Relaxed structures from a DFT study of SiH4 adsorbed on bare Si(111), with adatoms and rest atoms (2×2)

They can include metastable forms and reference structures, such as a clean host or a free molecule. Learned potentials proposed many of the starting structures, and made any amorphous part.

A slab (H16Si76), relaxed in r2SCAN+rVV10 with the first 36 atoms held:
92
Lattice="13.3149 0 0 -6.6574 11.531 0 0 0 27" pbc="T T F"
H 2.221 0.004 5
H 8.894 0.004 5.002
H 5.543 1.939 5.002
H 12.199 1.91 5.002
H 2.236 3.848 5.002
H 8.879 3.847 5
H -1.115 5.782 5.002
H 5.541 5.754 5.002
H -4.421 7.691 5.002
H 2.221 7.691 5
H -1.116 9.598 5.002
H 5.543 9.626 5.002
Si 2.219 0 6.497
Si 8.877 0 6.497
Si -1.11 1.922 6.497
Si 5.548 1.922 6.497
Si 2.219 3.844 6.497
Si 8.877 3.844 6.497
Si -1.11 5.766 6.497
Si 5.548 5.766 6.497
Si -4.438 7.687 6.497
Si 2.219 7.687 6.497
Si -1.11 9.609 6.497
Si 5.548 9.609 6.497
Si 0 0 7.282
Si 6.657 0 7.282
Si 3.329 1.922 7.282
Si 9.986 1.922 7.282
Si 0 3.844 7.282
Si 6.657 3.844 7.282
Si -3.329 5.766 7.282
Si 3.329 5.766 7.282
Si 0 7.687 7.282
Si 6.657 7.687 7.282
Si -3.329 9.609 7.282
Si 3.329 9.609 7.282
Si 0.071 0.002 9.625
Si 3.294 1.862 9.625
Si 9.952 1.985 9.625
Si 6.729 3.846 9.626
Si 9.951 5.706 9.626
Si 3.295 5.828 9.626
Si 0.071 7.689 9.626
Si 3.294 9.549 9.625
Si -3.363 9.671 9.626
Si 6.658 0.002 9.666
Si 0.001 3.846 9.667
Si 6.658 7.688 9.667
Si 11.096 0.001 10.063
Si 4.439 3.844 10.066
Si -2.218 7.689 10.066
Si 4.454 0.001 10.516
Si 1.102 1.938 10.515
Si 7.761 1.91 10.515
Si -2.203 3.846 10.517
Si 1.103 5.754 10.518
Si 7.76 5.781 10.518
Si 4.455 7.689 10.518
Si 1.103 9.624 10.515
Si 7.76 9.597 10.516
Si 11.104 0.007 12.33
Si 4.444 3.85 12.334
Si -2.214 7.694 12.335
Si 4.298 0.004 12.917
Si 1.184 1.802 12.918
Si 7.842 2.047 12.917
Si 10.954 3.848 12.921
Si 7.843 5.645 12.922
Si 1.183 5.892 12.922
Si 4.297 7.692 12.921
Si 1.186 9.491 12.917
Si -5.475 9.735 12.919
Si 8.989 0.003 13.442
Si 12.155 1.833 13.447
Si 5.498 2.016 13.444
Si 2.331 3.846 13.447
Si 5.498 5.677 13.449
Si -1.161 5.863 13.449
Si -4.327 7.691 13.448
Si -1.158 9.523 13.446
Si 5.496 9.707 13.447
Si 2.22 0.003 14.026
Si 8.877 3.844 14.032
Si 2.22 7.693 14.031
Si 11.095 0.004 14.728
Si 4.443 3.843 14.731
Si -2.215 7.694 14.732
H 7.044 0.009 15.626
H 4.701 0.009 16.245
Si 6.089 0.037 16.767
H 6.31 1.278 17.546
H -0.326 10.381 17.621

A slab (H16Si76), relaxed in r2SCAN+rVV10 with the first 36 atoms held:
92
Lattice="13.3149 0 0 -6.6574 11.531 0 0 0 27" pbc="T T F"
H 2.221 0.004 5
H 8.894 0.004 5.002
H 5.543 1.939 5.002
H 12.199 1.91 5.002
H 2.236 3.848 5.002
H 8.879 3.847 5
H -1.115 5.782 5.002
H 5.541 5.754 5.002
H -4.421 7.691 5.002
H 2.221 7.691 5
H -1.116 9.598 5.002
H 5.543 9.626 5.002
Si 2.219 0 6.497
Si 8.877 0 6.497
Si -1.11 1.922 6.497
Si 5.548 1.922 6.497
Si 2.219 3.844 6.497
Si 8.877 3.844 6.497
Si -1.11 5.766 6.497
Si 5.548 5.766 6.497
Si -4.438 7.687 6.497
Si 2.219 7.687 6.497
Si -1.11 9.609 6.497
Si 5.548 9.609 6.497
Si 0 0 7.282
Si 6.657 0 7.282
Si 3.329 1.922 7.282
Si 9.986 1.922 7.282
Si 0 3.844 7.282
Si 6.657 3.844 7.282
Si -3.329 5.766 7.282
Si 3.329 5.766 7.282
Si 0 7.687 7.282
Si 6.657 7.687 7.282
Si -3.329 9.609 7.282
Si 3.329 9.609 7.282
Si 0.071 0.002 9.626
Si 3.294 1.862 9.626
Si 9.953 1.985 9.626
Si 6.729 3.846 9.626
Si 9.951 5.706 9.625
Si 3.295 5.828 9.626
Si 0.071 7.689 9.625
Si 3.294 9.549 9.626
Si -3.363 9.672 9.625
Si 6.659 0.002 9.666
Si 0.002 3.846 9.667
Si 6.658 7.69 9.667
Si 11.096 0.001 10.066
Si 4.439 3.844 10.066
Si -2.219 7.688 10.064
Si 4.455 0.001 10.515
Si 1.102 1.937 10.518
Si 7.761 1.911 10.516
Si -2.202 3.845 10.515
Si 1.103 5.754 10.518
Si 7.76 5.781 10.516
Si 4.455 7.689 10.518
Si 1.102 9.624 10.515
Si 7.76 9.598 10.518
Si 11.099 0.006 12.334
Si 4.442 3.85 12.335
Si -2.217 7.691 12.331
Si 4.298 0.003 12.917
Si 1.185 1.801 12.921
Si 7.84 2.049 12.917
Si 10.956 3.848 12.918
Si 7.841 5.647 12.918
Si 1.183 5.893 12.922
Si 4.296 7.692 12.922
Si 1.182 9.489 12.917
Si -5.474 9.736 12.922
Si 8.984 0.003 13.446
Si 12.154 1.833 13.448
Si 5.497 2.016 13.445
Si 2.33 3.846 13.449
Si 5.497 5.677 13.449
Si -1.162 5.863 13.447
Si -4.328 7.69 13.447
Si -1.161 9.52 13.443
Si 5.495 9.707 13.449
Si 2.224 0.003 14.032
Si 8.879 3.848 14.026
Si 2.219 7.693 14.032
Si 11.094 0.004 14.731
Si 4.442 3.844 14.732
Si -2.216 7.693 14.728
H -0.196 11.209 15.633
H 7.64 1.707 16.241
Si 6.919 0.522 16.77
H 5.736 0.958 17.549
H 1.168 11.252 17.626

A slab (H16Si76), relaxed in r2SCAN+rVV10 with the first 36 atoms held:
92
Lattice="13.3149 0 0 -6.6574 11.531 0 0 0 27" pbc="T T F"
H 2.221 0.004 5
H 8.894 0.004 5.002
H 5.543 1.939 5.002
H 12.199 1.91 5.002
H 2.236 3.848 5.002
H 8.879 3.847 5
H -1.115 5.782 5.002
H 5.541 5.754 5.002
H -4.421 7.691 5.002
H 2.221 7.691 5
H -1.116 9.598 5.002
H 5.543 9.626 5.002
Si 2.219 0 6.497
Si 8.877 0 6.497
Si -1.11 1.922 6.497
Si 5.548 1.922 6.497
Si 2.219 3.844 6.497
Si 8.877 3.844 6.497
Si -1.11 5.766 6.497
Si 5.548 5.766 6.497
Si -4.438 7.687 6.497
Si 2.219 7.687 6.497
Si -1.11 9.609 6.497
Si 5.548 9.609 6.497
Si 0 0 7.282
Si 6.657 0 7.282
Si 3.329 1.922 7.282
Si 9.986 1.922 7.282
Si 0 3.844 7.282
Si 6.657 3.844 7.282
Si -3.329 5.766 7.282
Si 3.329 5.766 7.282
Si 0 7.687 7.282
Si 6.657 7.687 7.282
Si -3.329 9.609 7.282
Si 3.329 9.609 7.282
Si 0.071 0.002 9.626
Si 3.294 1.863 9.624
Si 9.952 1.985 9.626
Si 6.729 3.846 9.626
Si 9.952 5.705 9.625
Si 3.295 5.829 9.626
Si 0.071 7.689 9.626
Si 3.294 9.549 9.626
Si -3.363 9.671 9.625
Si 6.659 0.002 9.665
Si 0.002 3.846 9.667
Si 6.659 7.689 9.667
Si 11.096 0.001 10.066
Si 4.439 3.845 10.064
Si -2.219 7.688 10.064
Si 4.455 0.002 10.511
Si 1.103 1.937 10.517
Si 7.76 1.91 10.517
Si -2.202 3.845 10.517
Si 1.103 5.754 10.517
Si 7.76 5.781 10.517
Si 4.455 7.689 10.517
Si 1.103 9.624 10.517
Si 7.761 9.598 10.518
Si 11.101 0.007 12.334
Si 4.445 3.853 12.331
Si -2.212 7.692 12.331
Si 4.303 0.005 12.909
Si 1.188 1.803 12.921
Si 7.841 2.048 12.921
Si 10.956 3.848 12.921
Si 7.843 5.646 12.921
Si 1.184 5.892 12.921
Si 4.299 7.693 12.921
Si 1.185 9.49 12.921
Si -5.471 9.735 12.922
Si 8.988 0.003 13.45
Si 12.157 1.833 13.449
Si 5.496 2.019 13.443
Si 2.333 3.848 13.449
Si 5.499 5.678 13.448
Si -1.16 5.863 13.447
Si -4.325 7.69 13.448
Si -1.16 9.521 13.443
Si 5.498 9.707 13.449
Si 2.23 0.003 14.026
Si 8.88 3.846 14.031
Si 2.222 7.691 14.031
Si 11.099 0.004 14.731
Si 4.443 3.844 14.729
Si -2.214 7.695 14.729
H 5.55 0.002 15.862
Si 4.817 0.006 17.156
H 3.974 1.221 17.242
H -2.681 10.321 17.251
H 5.811 0.011 18.257
